Relaxed structures from a DFT study of the coincidence interface of RuAl(110) with O-terminated α-quartz SiO2(0001)

They can include metastable forms and reference structures, such as a clean host or a free molecule. Learned potentials proposed many of the starting structures, and made any amorphous part.

A periodic cell (Al66O72Ru66Si30), relaxed in r2SCAN with the first 38 atoms held:
234
Lattice="0 8.4365 0 -14.9137 0 0.0144 -0.5027 -0.4591 24.5209" pbc="T T T"
Al -4.692 1.638 0.5
Al -13.916 1.72 0.518
Al -1.876 5.884 0.461
Ru -9.564 3.85 0.62
Ru -6.07 3.829 0.635
Al -10.772 6.128 0.749
Ru -9.005 8.009 0.678
Ru -3.213 8.039 0.73
Ru -12.377 8.077 0.703
Al -10.614 1.455 0.765
Al -7.826 2.021 0.837
Ru -0.322 3.855 0.832
Al -7.755 5.693 0.761
Al -13.649 5.822 0.802
Ru -6.359 8.149 0.794
Al -1.757 1.693 0.931
Ru -3.265 3.815 0.918
Al -4.858 6.112 0.882
Ru -0.344 7.952 0.923
Ru -12.244 3.704 1.006
Si -7.246 1.393 22.688
Si -12.287 1.455 22.725
Si -4.727 5.61 22.699
Si -9.779 5.691 22.702
Si -2.33 1.571 22.85
Si -14.668 5.873 22.79
O -5.984 1.941 23.538
O -10.988 1.74 23.645
O -3.397 5.967 23.554
O -13.387 0.721 23.678
O -10.83 4.912 23.682
O -13.365 6.014 23.723
O -8.578 6.117 23.714
O -8.152 0.617 23.829
O -5.794 5.016 23.773
O -1.05 1.633 23.856
O -3.49 1.175 23.961
O -0.811 5.394 23.983
Ru -6.248 1.719 2.725
Ru -12.245 1.81 2.676
Ru -3.247 5.915 2.732
Ru -9.262 1.73 2.803
Ru -0.249 1.709 2.814
Ru -3.338 1.762 2.805
Al -7.767 3.844 2.789
Ru -12.217 5.93 2.797
Ru -9.247 5.959 2.76
Ru -6.304 5.969 2.8
Ru -0.343 6.008 2.765
Al -10.738 8.053 2.78
Al -4.763 8.059 2.822
Al -1.748 3.826 2.913
Al -13.815 3.894 2.941
Al -10.638 3.874 2.935
Al -4.848 3.869 2.872
Al -13.653 8.066 2.882
Al -7.785 8.069 2.883
Al -1.861 8.105 2.894
Al -13.691 1.727 4.926
Al -10.76 1.746 4.921
Al -7.737 1.72 4.91
Al -4.818 1.743 4.92
Al -1.792 1.732 4.909
Ru -3.295 3.838 4.944
Ru -6.295 3.857 4.929
Al -10.722 5.941 4.929
Al -13.732 5.962 4.921
Al -7.789 5.97 4.923
Al -4.759 5.951 4.888
Al -1.802 5.957 4.923
Ru -12.199 8.054 4.933
Ru -9.272 8.071 4.949
Ru -6.267 8.055 4.941
Ru -3.304 8.07 4.93
Ru -0.296 8.064 4.928
Ru -12.234 3.846 4.957
Ru -9.219 3.829 4.976
Ru -0.304 3.841 4.991
Ru -3.293 1.743 7.009
Ru -0.289 1.746 7.03
Al -4.798 3.853 7.035
Ru -0.31 5.945 7.037
Ru -12.233 5.951 7.048
Ru -6.265 5.965 7.022
Ru -3.282 5.962 7.02
Al -13.738 8.053 7.021
Al -4.771 8.07 7.033
Al -1.781 8.072 7.005
Ru -12.241 1.717 7.056
Ru -9.251 1.745 7.073
Ru -6.266 1.736 7.051
Al -13.68 3.845 7.083
Al -10.763 3.837 7.058
Al -7.726 3.844 7.076
Al -1.819 3.848 7.063
Ru -9.251 5.939 7.072
Al -10.715 8.06 7.088
Al -7.79 8.069 7.062
Al -10.791 1.713 9.135
Al -7.735 1.727 9.136
Al -4.741 1.765 9.148
Al -1.802 1.761 9.085
Ru -0.286 3.847 9.127
Ru -3.332 3.87 9.14
Al -13.758 5.939 9.136
Al -10.754 5.955 9.12
Al -7.737 5.977 9.09
Al -4.755 5.975 9.086
Ru -12.261 8.047 9.136
Ru -6.265 8.089 9.131
Ru -3.24 8.081 9.095
Ru -0.323 8.06 9.132
Al -13.724 1.74 9.185
Ru -9.216 3.841 9.247
Al -1.8 5.963 9.188
Ru -12.152 3.828 9.294
Ru -6.291 3.851 9.258
Ru -9.254 8.071 9.419
Al -4.672 8.21 11.046
Al -1.822 3.978 11.079
Ru -9.287 1.694 11.194
Al -13.862 3.819 11.222
Ru -12.279 5.927 11.245
Ru -9.23 5.983 11.176
Ru -6.251 5.991 11.198
Al -13.814 8.033 11.162
Ru -0.403 1.732 11.333
Ru -6.225 1.779 11.328
Al -4.726 3.855 11.329
Al -1.804 8.006 11.258
Ru -3.14 1.805 11.393
Ru -7.849 3.893 11.383
Ru -3.406 6.028 11.392
Ru -11.022 8.052 11.418
Ru -12.274 1.66 11.459
Ru -10.448 3.835 11.489
Ru -0.286 5.941 11.463
Ru -7.457 8.067 11.557
Ru -9.322 7.966 13.035
Ru -12.199 3.549 13.099
Al -7.829 1.884 13.15
Al -10.812 5.916 13.225
Al -4.867 6.748 13.235
Al -4.643 1.596 13.346
Al -1.535 2.631 13.376
Al -1.955 5.711 13.362
Al -7.642 5.952 13.385
Al -14.116 1.239 13.458
Al -13.563 5.998 13.476
Al -10.524 1.801 13.64
O -4.688 -0.008 14.279
O -2.308 4.037 14.298
O -14.532 -0.199 14.463
O -8.934 2.382 14.536
O -7.761 4.647 14.518
O -12.001 6.635 14.513
O -6.27 6.668 14.491
O -15.004 2.463 14.623
O -13.426 4.542 14.57
O -10.443 0.334 14.725
O -4.56 2.685 14.707
O -1.816 6.728 14.765
Si -3.507 3.653 15.397
Si -0.834 7.779 15.443
Si -5.751 7.905 15.427
Si -8.469 3.635 15.488
Si -14.114 3.481 15.573
Si -11.293 7.676 15.562
O -6.858 0.54 15.91
O -1.754 0.584 15.984
O -4.23 4.988 15.951
O -9.728 4.315 16.255
O -12.381 0.054 16.43
O -13.031 2.619 16.427
O -15.021 4.389 16.546
O -2.768 2.931 16.641
O -7.46 3.011 16.596
O -10.288 6.877 16.553
O -5.023 7.331 16.743
O -15.055 7.08 16.756
Si -7.125 1.551 17.185
Si -2.158 1.556 17.21
Si -12.405 1.406 17.311
Si -9.741 5.558 17.304
Si -4.534 5.877 17.269
Si -14.705 5.693 17.46
O -10.901 1.734 17.814
O -13.141 5.721 17.861
O -8.239 5.81 17.857
O -0.824 1.909 18.042
O -8.365 1.021 18.081
O -5.778 1.659 18.054
O -3.165 6.062 18.092
O -3.239 0.9 18.218
O -5.684 5.233 18.212
O -10.688 5.169 18.55
O -13.314 1.126 18.612
O -0.661 5.509 18.799
Si -9.751 1.306 18.882
Si -4.606 1.151 19.039
Si -7.114 5.416 18.961
Si -12.172 5.436 19.12
Si -14.784 1.37 19.216
Si -2.194 5.561 19.273
O -5.021 -0.24 19.73
O -10.156 -0.059 19.664
O -7.504 4.05 19.739
O -0.462 -0.006 19.812
O -2.63 4.091 19.753
O -9.589 2.509 19.949
O -12.687 4.123 19.904
O -7.038 6.598 20.063
O -12.154 6.704 20.12
O -4.402 2.244 20.218
O -14.71 2.474 20.391
O -2.257 6.598 20.512
Si -8.61 3.484 20.791
Si -6.071 7.639 20.824
Si -11.14 7.767 20.804
Si -3.578 3.45 20.883
Si -13.696 3.556 21.027
Si -1.292 7.779 21.028
O -6.934 0.406 21.45
O -11.999 0.539 21.431
O -4.563 4.568 21.473
O -9.394 4.721 21.462
O -14.578 4.755 21.646
O -2.233 0.443 21.723
O -7.963 2.665 22.01
O -10.337 7.042 21.999
O -5.271 6.973 22.041
O -2.653 2.959 22.125
O -12.866 2.875 22.218
O -15.164 7.248 22.151

A periodic cell (Al66O72Ru66Si30), relaxed in r2SCAN with the first 38 atoms held:
234
Lattice="0 8.4365 0 -14.9137 0 0 -0.5264 -0.4591 24.5204" pbc="T T T"
Al -4.692 1.638 0.5
Al -13.916 1.72 0.518
Al -1.876 5.884 0.461
Ru -9.564 3.85 0.62
Ru -6.07 3.829 0.635
Al -10.772 6.128 0.749
Ru -9.005 8.009 0.678
Ru -3.213 8.039 0.73
Ru -12.377 8.077 0.703
Al -10.614 1.455 0.765
Al -7.826 2.021 0.837
Ru -0.322 3.855 0.832
Al -7.755 5.693 0.761
Al -13.649 5.822 0.802
Ru -6.359 8.149 0.794
Al -1.757 1.693 0.931
Ru -3.265 3.815 0.918
Al -4.858 6.112 0.882
Ru -0.344 7.952 0.923
Ru -12.244 3.704 1.006
Si -7.246 1.393 22.688
Si -12.287 1.455 22.725
Si -4.727 5.61 22.699
Si -9.779 5.691 22.702
Si -2.33 1.571 22.85
Si -14.668 5.873 22.79
O -5.984 1.941 23.538
O -10.988 1.74 23.645
O -3.397 5.967 23.554
O -13.387 0.721 23.678
O -10.83 4.912 23.682
O -13.365 6.014 23.723
O -8.578 6.117 23.714
O -8.152 0.617 23.829
O -5.794 5.016 23.773
O -1.05 1.633 23.856
O -3.49 1.175 23.961
O -0.811 5.394 23.983
Ru -6.248 1.72 2.725
Ru -12.245 1.81 2.676
Ru -3.247 5.916 2.732
Ru -9.262 1.73 2.803
Ru -0.249 1.709 2.814
Ru -3.337 1.762 2.805
Al -7.766 3.845 2.789
Ru -12.217 5.931 2.797
Ru -9.246 5.96 2.76
Ru -6.304 5.97 2.8
Ru -0.342 6.009 2.765
Al -10.737 8.053 2.78
Al -4.763 8.059 2.822
Al -1.748 3.827 2.914
Al -13.814 3.895 2.941
Al -10.638 3.875 2.936
Al -4.848 3.869 2.872
Al -13.652 8.066 2.883
Al -7.785 8.07 2.883
Al -1.861 8.106 2.895
Al -13.69 1.729 4.926
Al -10.76 1.747 4.921
Al -7.736 1.722 4.91
Al -4.818 1.745 4.92
Al -1.791 1.734 4.91
Ru -3.294 3.84 4.944
Ru -6.295 3.859 4.929
Al -10.721 5.943 4.929
Al -13.732 5.963 4.922
Al -7.788 5.972 4.923
Al -4.758 5.953 4.888
Al -1.802 5.959 4.923
Ru -12.199 8.056 4.933
Ru -9.272 8.072 4.949
Ru -6.267 8.057 4.941
Ru -3.304 8.072 4.93
Ru -0.295 8.066 4.929
Ru -12.233 3.848 4.958
Ru -9.219 3.83 4.977
Ru -0.304 3.843 4.991
Ru -3.292 1.746 7.009
Ru -0.288 1.748 7.03
Al -4.797 3.856 7.035
Ru -0.309 5.947 7.037
Ru -12.232 5.954 7.049
Ru -6.264 5.967 7.022
Ru -3.282 5.964 7.02
Al -13.737 8.055 7.021
Al -4.77 8.073 7.033
Al -1.78 8.074 7.006
Ru -12.241 1.72 7.056
Ru -9.25 1.747 7.074
Ru -6.266 1.739 7.051
Al -13.679 3.847 7.084
Al -10.762 3.839 7.059
Al -7.725 3.847 7.076
Al -1.818 3.851 7.063
Ru -9.25 5.942 7.072
Al -10.714 8.063 7.088
Al -7.79 8.072 7.063
Al -10.79 1.716 9.135
Al -7.734 1.73 9.136
Al -4.741 1.768 9.148
Al -1.802 1.764 9.085
Ru -0.285 3.85 9.127
Ru -3.331 3.873 9.141
Al -13.757 5.942 9.137
Al -10.753 5.958 9.12
Al -7.736 5.98 9.09
Al -4.754 5.978 9.086
Ru -12.26 8.05 9.136
Ru -6.264 8.092 9.131
Ru -3.239 8.084 9.096
Ru -0.322 8.063 9.132
Al -13.723 1.743 9.185
Ru -9.215 3.844 9.247
Al -1.799 5.966 9.188
Ru -12.152 3.832 9.295
Ru -6.29 3.854 9.258
Ru -9.254 8.074 9.42
Al -4.672 8.213 11.046
Al -1.822 3.981 11.079
Ru -9.287 1.697 11.194
Al -13.861 3.822 11.224
Ru -12.278 5.93 11.245
Ru -9.229 5.986 11.176
Ru -6.25 5.994 11.198
Al -13.813 8.036 11.162
Ru -0.404 1.735 11.332
Ru -6.224 1.782 11.328
Al -4.726 3.858 11.329
Al -1.804 8.008 11.259
Ru -3.139 1.808 11.393
Ru -7.848 3.896 11.383
Ru -3.406 6.031 11.392
Ru -11.021 8.056 11.419
Ru -12.274 1.664 11.459
Ru -10.448 3.839 11.489
Ru -0.285 5.944 11.463
Ru -7.456 8.071 11.557
Ru -9.32 7.969 13.036
Ru -12.197 3.553 13.1
Al -7.828 1.888 13.15
Al -10.811 5.92 13.225
Al -4.866 6.751 13.235
Al -4.642 1.598 13.346
Al -1.535 2.634 13.377
Al -1.955 5.713 13.377
Al -7.642 5.954 13.385
Al -14.117 1.241 13.457
Al -13.562 6.002 13.477
Al -10.524 1.803 13.64
O -4.687 -0.006 14.279
O -2.308 4.039 14.298
O -14.532 -0.197 14.449
O -8.934 2.385 14.535
O -7.762 4.651 14.522
O -12.001 6.638 14.512
O -6.269 6.67 14.49
O -15.003 2.466 14.622
O -13.426 4.545 14.571
O -10.442 0.337 14.726
O -4.56 2.687 14.708
O -1.817 6.731 14.766
Si -3.507 3.656 15.397
Si -0.835 7.782 15.444
Si -5.751 7.907 15.427
Si -8.469 3.637 15.49
Si -14.114 3.483 15.573
Si -11.293 7.679 15.562
O -6.857 0.542 15.911
O -1.755 0.587 15.984
O -4.231 4.99 15.95
O -9.729 4.315 16.257
O -12.381 0.055 16.431
O -13.032 2.621 16.427
O -15.021 4.391 16.546
O -2.769 2.934 16.642
O -7.461 3.012 16.597
O -10.289 6.877 16.552
O -15.057 7.082 16.742
O -5.024 7.333 16.744
Si -7.126 1.552 17.186
Si -2.159 1.558 17.21
Si -12.406 1.409 17.312
Si -9.742 5.559 17.305
Si -4.534 5.878 17.269
Si -14.706 5.695 17.46
O -10.902 1.736 17.814
O -13.141 5.723 17.861
O -8.24 5.811 17.857
O -0.825 1.911 18.042
O -8.366 1.021 18.081
O -5.78 1.661 18.057
O -3.165 6.062 18.092
O -3.241 0.902 18.218
O -5.684 5.234 18.212
O -13.315 1.127 18.613
O -10.689 5.171 18.551
O -0.662 5.509 18.799
Si -9.752 1.306 18.882
Si -4.606 1.152 19.04
Si -7.115 5.417 18.961
Si -12.173 5.436 19.121
Si -14.785 1.37 19.216
Si -2.195 5.562 19.273
O -5.022 -0.24 19.729
O -10.159 -0.059 19.663
O -7.504 4.051 19.739
O -0.463 -0.006 19.811
O -2.631 4.091 19.753
O -9.589 2.508 19.949
O -12.689 4.122 19.902
O -7.039 6.599 20.063
O -12.155 6.703 20.123
O -4.401 2.243 20.22
O -14.712 2.473 20.393
O -2.258 6.599 20.512
Si -8.61 3.484 20.791
Si -6.071 7.639 20.824
Si -11.141 7.767 20.804
Si -3.578 3.45 20.884
Si -13.697 3.556 21.027
Si -1.293 7.779 21.027
O -6.934 0.406 21.45
O -11.999 0.539 21.431
O -4.563 4.568 21.473
O -9.395 4.72 21.462
O -14.578 4.755 21.646
O -2.234 0.443 21.723
O -7.962 2.666 22.011
O -10.336 7.042 21.999
O -5.271 6.973 22.041
O -2.653 2.96 22.125
O -15.164 7.248 22.136
O -12.865 2.875 22.218

A periodic cell (Al66O72Ru66Si30), relaxed in r2SCAN with the first 38 atoms held:
234
Lattice="0 8.4365 0 -14.9137 0 0 -0.5264 -0.4591 24.5204" pbc="T T T"
Al -4.692 1.638 0.5
Al -13.916 1.72 0.518
Al -1.876 5.884 0.461
Ru -9.564 3.85 0.62
Ru -6.07 3.829 0.635
Al -10.772 6.128 0.749
Ru -9.005 8.009 0.678
Ru -3.213 8.039 0.73
Ru -12.377 8.077 0.703
Al -10.614 1.455 0.765
Al -7.826 2.021 0.837
Ru -0.322 3.855 0.832
Al -7.755 5.693 0.761
Al -13.649 5.822 0.802
Ru -6.359 8.149 0.794
Al -1.757 1.693 0.931
Ru -3.265 3.815 0.918
Al -4.858 6.112 0.882
Ru -0.344 7.952 0.923
Ru -12.244 3.704 1.006
Si -7.246 1.393 22.688
Si -12.287 1.455 22.725
Si -4.727 5.61 22.699
Si -9.779 5.691 22.702
Si -2.33 1.571 22.85
Si -14.668 5.873 22.79
O -5.984 1.941 23.538
O -10.988 1.74 23.645
O -3.397 5.967 23.554
O -13.387 0.721 23.678
O -10.83 4.912 23.682
O -13.365 6.014 23.723
O -8.578 6.117 23.714
O -8.152 0.617 23.829
O -5.794 5.016 23.773
O -1.05 1.633 23.856
O -3.49 1.175 23.961
O -0.811 5.394 23.983
Ru -6.248 1.717 2.725
Ru -12.247 1.808 2.678
Ru -3.247 5.913 2.731
Ru -9.263 1.727 2.803
Ru -0.249 1.706 2.817
Ru -3.337 1.758 2.807
Al -7.767 3.842 2.786
Ru -12.218 5.93 2.797
Ru -9.248 5.957 2.759
Ru -6.304 5.966 2.8
Ru -0.343 6.005 2.766
Al -10.741 8.051 2.78
Al -4.763 8.056 2.822
Al -1.751 3.822 2.914
Al -13.815 3.891 2.941
Al -10.641 3.871 2.932
Al -4.847 3.865 2.874
Al -13.654 8.063 2.884
Al -7.785 8.066 2.881
Al -1.858 8.103 2.897
Al -13.692 1.724 4.936
Al -10.766 1.738 4.924
Al -7.738 1.714 4.913
Al -4.823 1.739 4.922
Al -1.788 1.725 4.917
Ru -3.294 3.83 4.948
Ru -6.298 3.853 4.93
Al -10.721 5.938 4.922
Al -4.753 5.945 4.884
Al -13.736 5.953 4.918
Al -7.796 5.966 4.921
Al -1.807 5.954 4.921
Ru -12.205 8.05 4.941
Ru -6.267 8.049 4.938
Ru -9.276 8.069 4.94
Ru -3.303 8.066 4.929
Ru -0.291 8.059 4.937
Ru -12.234 3.841 4.956
Ru -9.221 3.821 4.968
Ru -0.309 3.835 4.991
Ru -3.299 1.738 7.01
Ru -0.286 1.731 7.045
Al -4.802 3.844 7.04
Ru -12.234 5.938 7.033
Ru -0.319 5.941 7.032
Ru -6.262 5.958 7.008
Ru -3.284 5.95 7.024
Al -13.724 8.045 7.049
Al -7.799 8.059 7.043
Al -4.765 8.062 7.028
Al -1.786 8.065 7.011
Ru -12.242 1.717 7.072
Ru -9.256 1.744 7.075
Ru -6.273 1.727 7.06
Al -13.697 3.835 7.079
Al -10.773 3.826 7.061
Al -7.733 3.836 7.074
Al -1.813 3.837 7.072
Ru -9.262 5.921 7.065
Al -10.718 8.054 7.087
Al -1.812 1.754 9.077
Ru -0.282 3.83 9.145
Ru -3.337 3.861 9.147
Al -13.764 5.941 9.095
Al -10.771 5.957 9.124
Al -7.724 5.951 9.058
Al -4.767 5.965 9.087
Ru -6.267 8.085 9.114
Ru -3.245 8.067 9.102
Ru -0.33 8.054 9.145
Al -13.709 1.723 9.229
Al -10.807 1.695 9.155
Al -7.761 1.724 9.161
Al -4.745 1.756 9.154
Ru -9.251 3.835 9.242
Al -1.796 5.949 9.191
Ru -12.247 8.026 9.17
Ru -12.179 3.842 9.279
Ru -6.306 3.838 9.262
Ru -9.191 8.034 9.325
Al -4.7 8.198 11.041
Al -1.824 3.977 11.087
Ru -9.36 1.656 11.231
Ru -9.243 5.993 11.184
Ru -6.284 5.988 11.199
Al -13.779 8.055 11.156
Ru -0.46 1.713 11.34
Ru -6.229 1.788 11.331
Al -13.842 3.744 11.262
Al -4.733 3.856 11.33
Ru -12.346 5.848 11.304
Al -10.964 8.018 11.286
Al -1.797 7.967 11.264
Ru -3.149 1.786 11.386
Ru -7.9 3.88 11.364
Ru -15.149 5.925 11.447
Ru -3.422 6.02 11.387
Ru -12.287 1.695 11.529
Ru -10.54 3.832 11.476
Ru -7.493 8.095 11.529
Al -7.852 1.858 13.145
Ru -10.768 5.749 13.132
Ru -9.302 7.864 13.076
Al -4.89 6.73 13.226
Al -4.66 1.591 13.339
Ru -12.246 3.61 13.254
Al -1.986 5.686 13.35
Al -14.075 1.197 13.431
Al -1.491 2.616 13.395
Al -7.656 5.937 13.413
Al -10.555 1.794 13.579
Al -13.611 6.27 13.648
O -4.701 -0.014 14.267
O -2.285 4.011 14.299
O -14.515 8.088 14.395
O -8.969 2.372 14.513
O -7.703 4.58 14.492
O -6.265 6.647 14.501
O -14.951 2.415 14.64
O -13.561 4.653 14.572
O -12.114 6.72 14.584
O -10.476 0.339 14.667
O -4.555 2.68 14.697
O -1.826 6.679 14.759
Si -3.497 3.635 15.392
Si -0.846 7.723 15.44
Si -5.751 7.894 15.425
Si -8.478 3.619 15.465
Si -14.118 3.509 15.575
Si -11.307 7.715 15.56
O -6.859 0.521 15.919
O -1.721 0.56 15.961
O -4.208 4.969 15.956
O -9.715 4.35 16.218
O -12.368 0.129 16.437
O -12.977 2.702 16.416
O -10.295 6.913 16.548
O -2.758 2.895 16.624
O -7.492 2.986 16.592
O -15.046 4.344 16.597
O -15.057 7.041 16.733
O -5.002 7.324 16.732
Si -7.126 1.539 17.188
Si -2.147 1.525 17.196
Si -12.376 1.478 17.313
Si -9.739 5.584 17.277
Si -4.525 5.868 17.265
Si -14.706 5.665 17.477
O -10.869 1.78 17.819
O -8.237 5.827 17.842
O -13.141 5.71 17.859
O -5.767 1.663 18.04
O -0.82 1.88 18.032
O -8.349 1.007 18.105
O -3.157 6.056 18.093
O -3.235 0.87 18.198
O -5.684 5.233 18.202
O -10.682 5.176 18.525
O -13.293 1.194 18.609
O -0.654 5.52 18.823
Si -9.738 1.311 18.891
Si -7.117 5.424 18.948
Si -4.597 1.147 19.025
Si -12.16 5.433 19.112
Si -14.77 1.382 19.215
Si -2.192 5.57 19.283
O -5.022 -0.236 19.726
O -10.166 -0.054 19.659
O -7.507 4.059 19.729
O -15.337 -0.002 19.818
O -2.621 4.101 19.766
O -12.674 4.121 19.902
O -9.578 2.503 19.968
O -7.037 6.603 20.054
O -12.149 6.7 20.113
O -4.381 2.243 20.198
O -14.72 2.494 20.383
O -2.256 6.621 20.508
Si -8.6 3.49 20.793
Si -6.071 7.64 20.82
Si -11.141 7.767 20.802
Si -3.576 3.451 20.884
Si -13.691 3.562 21.023
Si -1.277 7.79 21.025
O -6.935 0.405 21.45
O -12.003 0.535 21.432
O -4.566 4.565 21.473
O -9.39 4.724 21.462
O -14.571 4.762 21.642
O -2.22 0.457 21.711
O -7.945 2.676 22.012
O -10.338 7.042 21.998
O -5.271 6.971 22.035
O -2.66 2.962 22.132
O -15.164 7.25 22.142
O -12.868 2.873 22.214

A periodic cell (Al66O72Ru66Si30), relaxed in r2SCAN with the first 38 atoms held:
234
Lattice="0 8.4365 0 -14.9137 0 0 -0.5264 -0.4591 24.5204" pbc="T T T"
Al -4.692 1.638 0.5
Al -13.916 1.72 0.518
Al -1.876 5.884 0.461
Ru -9.564 3.85 0.62
Ru -6.07 3.829 0.635
Al -10.772 6.128 0.749
Ru -9.005 8.009 0.678
Ru -3.213 8.039 0.73
Ru -12.377 8.077 0.703
Al -10.614 1.455 0.765
Al -7.826 2.021 0.837
Ru -0.322 3.855 0.832
Al -7.755 5.693 0.761
Al -13.649 5.822 0.802
Ru -6.359 8.149 0.794
Al -1.757 1.693 0.931
Ru -3.265 3.815 0.918
Al -4.858 6.112 0.882
Ru -0.344 7.952 0.923
Ru -12.244 3.704 1.006
Si -7.246 1.393 22.688
Si -12.287 1.455 22.725
Si -4.727 5.61 22.699
Si -9.779 5.691 22.702
Si -2.33 1.571 22.85
Si -14.668 5.873 22.79
O -5.984 1.941 23.538
O -10.988 1.74 23.645
O -3.397 5.967 23.554
O -13.387 0.721 23.678
O -10.83 4.912 23.682
O -13.365 6.014 23.723
O -8.578 6.117 23.714
O -8.152 0.617 23.829
O -5.794 5.016 23.773
O -1.05 1.633 23.856
O -3.49 1.175 23.961
O -0.811 5.394 23.983
Ru -6.251 1.721 2.724
Ru -12.247 1.812 2.677
Ru -3.247 5.919 2.728
Ru -9.266 1.732 2.806
Ru -0.248 1.71 2.813
Ru -3.34 1.763 2.804
Al -7.771 3.846 2.786
Ru -12.219 5.935 2.798
Ru -9.25 5.963 2.761
Ru -6.307 5.972 2.799
Ru -0.343 6.012 2.763
Al -10.744 8.056 2.785
Al -4.765 8.061 2.82
Al -1.748 3.828 2.91
Al -13.814 3.898 2.942
Al -10.642 3.878 2.935
Al -4.851 3.871 2.868
Al -13.652 8.069 2.886
Al -7.789 8.073 2.884
Al -1.86 8.109 2.895
Al -13.692 1.733 4.936
Al -7.743 1.726 4.916
Al -4.832 1.747 4.919
Al -1.789 1.735 4.906
Al -10.765 1.75 4.935
Ru -3.3 3.837 4.933
Ru -6.301 3.864 4.921
Al -13.725 5.965 4.927
Al -10.73 5.951 4.93
Al -7.804 5.975 4.925
Al -4.754 5.955 4.877
Al -1.814 5.961 4.914
Ru -12.206 8.064 4.943
Ru -6.273 8.059 4.937
Ru -3.305 8.077 4.925
Ru -0.294 8.065 4.932
Ru -9.227 3.834 4.973
Ru -0.308 3.847 4.987
Ru -12.235 3.852 4.962
Ru -9.278 8.082 4.951
Ru -3.301 1.745 6.997
Ru -0.298 1.745 7.031
Al -1.833 3.849 7.047
Al -4.8 3.852 7.02
Ru -0.329 5.949 7.018
Ru -6.256 5.968 6.996
Ru -3.29 5.965 7.018
Al -13.734 8.06 7.043
Al -4.768 8.074 7.02
Al -1.783 8.075 7.008
Ru -12.247 1.723 7.079
Ru -6.279 1.736 7.065
Ru -9.253 1.756 7.097
Al -13.688 3.849 7.072
Al -10.779 3.839 7.058
Al -7.731 3.853 7.056
Ru -9.274 5.939 7.078
Ru -12.227 5.967 7.067
Al -10.725 8.072 7.103
Al -7.806 8.067 7.054
Al -7.704 5.973 9.023
Al -4.733 1.767 9.14
Al -1.825 1.759 9.068
Ru -0.315 3.845 9.108
Ru -3.34 3.879 9.13
Al -13.793 5.957 9.062
Al -4.773 5.98 9.093
Ru -6.271 8.107 9.106
Ru -3.247 8.076 9.092
Ru -0.32 8.069 9.149
Al -13.739 1.739 9.197
Al -10.836 1.73 9.154
Al -7.777 1.733 9.177
Ru -9.254 3.849 9.233
Ru -6.29 3.839 9.231
Al -10.752 5.976 9.183
Al -1.801 5.97 9.186
Ru -12.245 8.052 9.217
Ru -12.181 3.86 9.308
Ru -9.257 8.063 9.412
Al -4.688 8.191 11.034
Al -1.839 3.988 11.076
Ru -9.463 1.677 11.239
Al -13.947 3.686 11.174
Ru -6.287 6.006 11.198
Ru -9.052 6.067 11.176
Al -13.789 8.125 11.171
Ru -0.5 1.708 11.34
Ru -6.198 1.833 11.334
Ru -7.844 3.853 11.326
Al -4.72 3.908 11.317
Ru -12.498 5.809 11.278
Al -1.808 7.975 11.261
Ru -3.179 1.8 11.385
Ru -10.477 3.939 11.409
Ru -3.397 6.035 11.386
Ru -15.151 5.932 11.462
Ru -10.985 7.837 11.504
Ru -7.417 8.209 11.506
Ru -12.306 1.794 11.749
Al -7.897 1.993 13.118
Ru -10.664 5.891 13.093
Ru -9.173 7.97 13.077
Al -12.283 3.908 13.155
Al -4.907 6.723 13.209
Al -14.133 1.183 13.427
Al -4.647 1.589 13.353
Al -1.531 2.609 13.377
Al -1.993 5.694 13.357
Al -7.659 5.886 13.439
Al -10.555 1.671 13.555
Al -13.568 6.385 13.628
O -4.72 -0.02 14.263
O -2.29 4.008 14.297
O -14.508 8.06 14.407
O -9.069 2.439 14.488
O -13.398 4.497 14.461
O -7.631 4.513 14.515
O -6.276 6.634 14.505
O -14.946 2.397 14.642
O -12.086 6.718 14.62
O -4.547 2.66 14.726
O -10.404 0.326 14.752
O -1.816 6.657 14.791
Si -3.492 3.635 15.399
Si -5.763 7.883 15.422
Si -14.074 3.476 15.54
Si -8.505 3.62 15.475
Si -0.85 7.716 15.46
Si -11.281 7.71 15.604
O -6.876 0.502 15.924
O -1.723 0.563 15.957
O -4.211 4.965 15.96
O -9.728 4.4 16.2
O -12.37 0.122 16.449
O -12.939 2.68 16.392
O -14.969 4.413 16.486
O -7.574 2.943 16.618
O -2.728 2.915 16.63
O -10.3 6.929 16.63
O -5.007 7.32 16.731
O -15.048 7.075 16.768
Si -7.14 1.51 17.198
Si -2.137 1.534 17.195
Si -12.355 1.47 17.324
Si -9.733 5.585 17.311
Si -4.522 5.868 17.266
Si -14.679 5.678 17.463
O -10.844 1.769 17.817
O -13.119 5.717 17.863
O -8.226 5.811 17.859
O -5.766 1.666 18.023
O -0.798 1.883 18.018
O -8.331 0.958 18.144
O -3.15 6.06 18.086
O -3.229 0.886 18.197
O -5.673 5.228 18.212
O -13.276 1.217 18.621
O -10.671 5.147 18.553
O -0.651 5.456 18.78
Si -9.727 1.293 18.904
Si -4.6 1.153 19.016
Si -7.103 5.415 18.964
Si -12.152 5.422 19.125
Si -14.761 1.386 19.215
Si -2.181 5.556 19.266
O -5.024 -0.232 19.715
O -10.178 -0.065 19.664
O -7.497 4.05 19.741
O -15.325 -0.002 19.81
O -2.627 4.096 19.76
O -12.687 4.109 19.895
O -9.571 2.493 19.972
O -7.028 6.597 20.064
O -12.151 6.685 20.13
O -4.39 2.246 20.193
O -14.73 2.491 20.389
O -2.222 6.613 20.487
Si -8.599 3.487 20.799
Si -6.064 7.644 20.82
Si -11.148 7.761 20.812
Si -3.581 3.451 20.882
Si -13.699 3.559 21.026
Si -1.265 7.792 21.02
O -6.932 0.408 21.447
O -12.011 0.532 21.432
O -4.569 4.566 21.471
O -9.394 4.724 21.459
O -14.574 4.763 21.639
O -2.213 0.455 21.708
O -7.949 2.677 22.02
O -10.337 7.045 22.005
O -5.257 6.976 22.032
O -2.663 2.958 22.126
O -15.155 7.252 22.139
O -12.868 2.873 22.212
